Relaxed point defects in Hf4N3 (R3m)

Each is one defect in a periodic cell, named by the atoms that it adds and removes. Nearby atoms may have rearranged, and its site needn't be the most stable one. Unless it was free, the lattice is the bulk crystal's, which may come from another functional.

One interstitial H atom (HHf28N21, net moment 3.5 μB), relaxed in r2SCAN with the lattice free:
50
Lattice="-7.966 -2.7595 0 6.3728 -5.519 0 -19.1184 3.6793 10.5647" pbc="T T T"
Hf -3.189 -5.523 0.023
Hf 0.003 -5.524 0.023
Hf -7.967 -2.763 0.027
Hf -4.779 -2.761 0.027
Hf -1.592 -2.759 0.023
Hf 1.595 -2.763 0.027
H -3.186 -0.003 1.924
Hf -6.372 -3.682 2.621
Hf -3.18 -3.671 2.632
Hf 0.007 -3.693 2.632
Hf -7.978 -0.923 2.632
Hf -4.779 -6.394 2.651
Hf -9.517 -3.706 2.651
Hf -4.821 -0.946 2.651
N -11.151 -4.585 3.883
N -7.95 -4.607 3.897
N -4.782 -4.586 3.897
N -12.73 -1.852 3.883
N -9.574 -1.851 3.883
N -6.385 -1.853 3.897
N -7.965 0.917 3.894
Hf -9.559 -5.525 5.257
Hf -14.341 -2.76 5.257
Hf -11.152 -2.762 5.262
Hf -7.963 -2.757 5.256
Hf -4.775 -2.767 5.256
Hf -12.751 -0.004 5.256
Hf -9.556 -0.002 5.257
N -14.339 -4.605 6.673
N -11.153 -4.6 6.673
N -15.932 -1.843 6.669
N -12.742 -1.843 6.673
N -9.56 -1.845 6.673
N -14.336 0.918 6.673
N -11.154 0.919 6.673
Hf -15.932 -3.687 7.97
Hf -12.745 -3.682 7.974
Hf -20.711 -0.923 7.978
Hf -17.529 -0.92 7.97
Hf -14.333 -0.92 7.97
Hf -11.152 -0.922 7.974
Hf -15.932 1.836 7.974
N -20.71 -2.763 9.205
N -17.519 -2.759 9.196
N -14.345 -2.759 9.196
N -22.305 -0.003 9.205
N -19.118 -0.002 9.205
N -15.931 -0.01 9.196
N -17.525 2.757 9.203
Hf -15.932 -1.843 10.56

O in place of one N atom (Hf36N26O, net moment 4.3 μB), relaxed in r2SCAN:
63
Lattice="1.5916 0.9189 10.5596 -11.1412 -0.9189 -10.5596 -17.5076 -10.108 -21.1192" pbc="T T T"
N -23.861 -10.104 -25.03
Hf -22.278 -9.182 -23.72
N -20.684 -8.271 -22.491
Hf -17.504 -10.106 -21.116
Hf -19.091 -7.349 -21.109
Hf -20.689 -8.271 -18.493
Hf -17.497 -8.273 -18.514
N -19.104 -9.201 -17.251
N -15.913 -9.187 -17.255
N -22.271 -9.2 -17.25
N -17.497 -6.417 -17.25
Hf -19.096 -7.35 -15.886
Hf -15.912 -7.344 -15.892
N -19.103 -9.184 -14.472
N -15.912 -9.187 -14.475
N -17.511 -6.424 -14.47
N -14.314 -6.424 -14.471
Hf -17.503 -8.265 -13.172
Hf -14.319 -8.267 -13.171
Hf -15.913 -5.509 -13.168
Hf -12.724 -5.513 -13.16
N -15.912 -7.35 -11.942
N -12.73 -7.349 -11.936
N -14.319 -4.59 -11.948
N -11.139 -4.588 -11.932
Hf -14.321 -6.427 -10.554
Hf -12.734 -3.669 -10.554
Hf -11.137 -6.43 -10.547
Hf -9.543 -3.67 -10.549
Hf -12.738 -7.354 -7.954
Hf -14.322 -4.634 -8.008
Hf -9.547 -1.827 -7.955
Hf -11.141 -4.592 -7.933
Hf -7.953 -4.592 -7.931
N -12.737 -5.498 -6.69
N -9.547 -5.512 -6.682
N -11.154 -2.755 -6.691
N -7.939 -2.755 -6.69
Hf -11.137 -6.43 -5.326
Hf -12.715 -3.683 -5.303
Hf -9.547 -3.674 -5.326
Hf -6.377 -3.682 -5.302
Hf -7.95 -0.92 -5.333
N -9.544 -5.51 -3.905
N -11.138 -2.763 -3.912
N -7.952 -2.764 -3.911
N -4.771 -2.755 -3.93
Hf -7.956 -4.593 -2.596
Hf -9.543 -1.837 -2.612
Hf -6.361 -1.837 -2.609
Hf -3.181 -1.837 -2.615
N -6.36 -3.672 -1.372
N -7.955 -0.916 -1.382
N -4.768 -0.917 -1.388
N -1.587 -0.916 -1.394
Hf -4.766 -2.752 0.01
Hf -6.36 0 0.005
Hf -3.178 -0.004 0.006
Hf -1.553 -0.897 2.549
Hf -4.808 -0.897 2.551
O -3.179 -1.836 3.892
Hf -0.002 -0.001 5.226
Hf -3.18 0.019 5.257

One N vacancy (Hf36N26), relaxed in r2SCAN:
62
Lattice="1.5916 0.9189 10.5596 -11.1412 -0.9189 -10.5596 -17.5076 -10.108 -21.1192" pbc="T T T"
N -23.872 -10.106 -25.037
Hf -22.281 -9.185 -23.718
N -20.691 -8.274 -22.484
Hf -17.503 -10.105 -21.101
Hf -19.083 -7.36 -21.101
Hf -20.691 -8.272 -18.479
Hf -17.501 -8.272 -18.513
N -22.288 -9.17 -17.253
N -19.095 -9.17 -17.253
N -17.521 -6.445 -17.253
N -15.915 -9.189 -17.247
Hf -19.098 -7.354 -15.884
Hf -15.918 -7.335 -15.899
N -19.101 -9.185 -14.477
N -15.917 -9.189 -14.48
N -17.513 -6.433 -14.473
N -14.322 -6.432 -14.477
Hf -17.506 -8.269 -13.164
Hf -14.326 -8.271 -13.17
Hf -15.918 -5.504 -13.194
Hf -12.728 -5.514 -13.159
N -14.325 -4.594 -11.957
N -15.91 -7.351 -11.944
N -12.737 -7.354 -11.94
N -11.144 -4.593 -11.924
Hf -12.741 -3.668 -10.568
Hf -14.327 -6.439 -10.548
Hf -11.154 -6.44 -10.538
Hf -9.549 -3.657 -10.541
Hf -12.737 -7.354 -7.954
Hf -14.325 -4.642 -7.977
Hf -9.548 -1.831 -7.953
Hf -11.143 -4.594 -7.919
Hf -7.955 -4.593 -7.915
N -12.719 -5.528 -6.694
N -9.551 -5.514 -6.682
N -11.123 -2.762 -6.693
N -7.976 -2.762 -6.693
Hf -11.144 -6.434 -5.325
Hf -12.719 -3.687 -5.324
Hf -9.551 -3.674 -5.325
Hf -6.382 -3.685 -5.322
Hf -7.944 -0.929 -5.339
N -9.547 -5.512 -3.901
N -11.139 -2.76 -3.917
N -7.961 -2.762 -3.914
N -4.775 -2.757 -3.944
Hf -7.959 -4.595 -2.586
Hf -9.548 -1.837 -2.604
Hf -6.359 -1.844 -2.634
Hf -3.191 -1.842 -2.642
N -6.361 -3.672 -1.368
N -7.955 -0.914 -1.385
N -4.775 -0.92 -1.397
N -1.594 -0.92 -1.396
Hf -4.766 -2.752 -0.003
Hf -6.373 0.001 0.012
Hf -3.18 -0.011 -0.008
Hf -4.816 -0.896 2.582
Hf -1.548 -0.894 2.582
Hf -3.186 0.018 5.235
Hf -0.015 -0.009 5.219
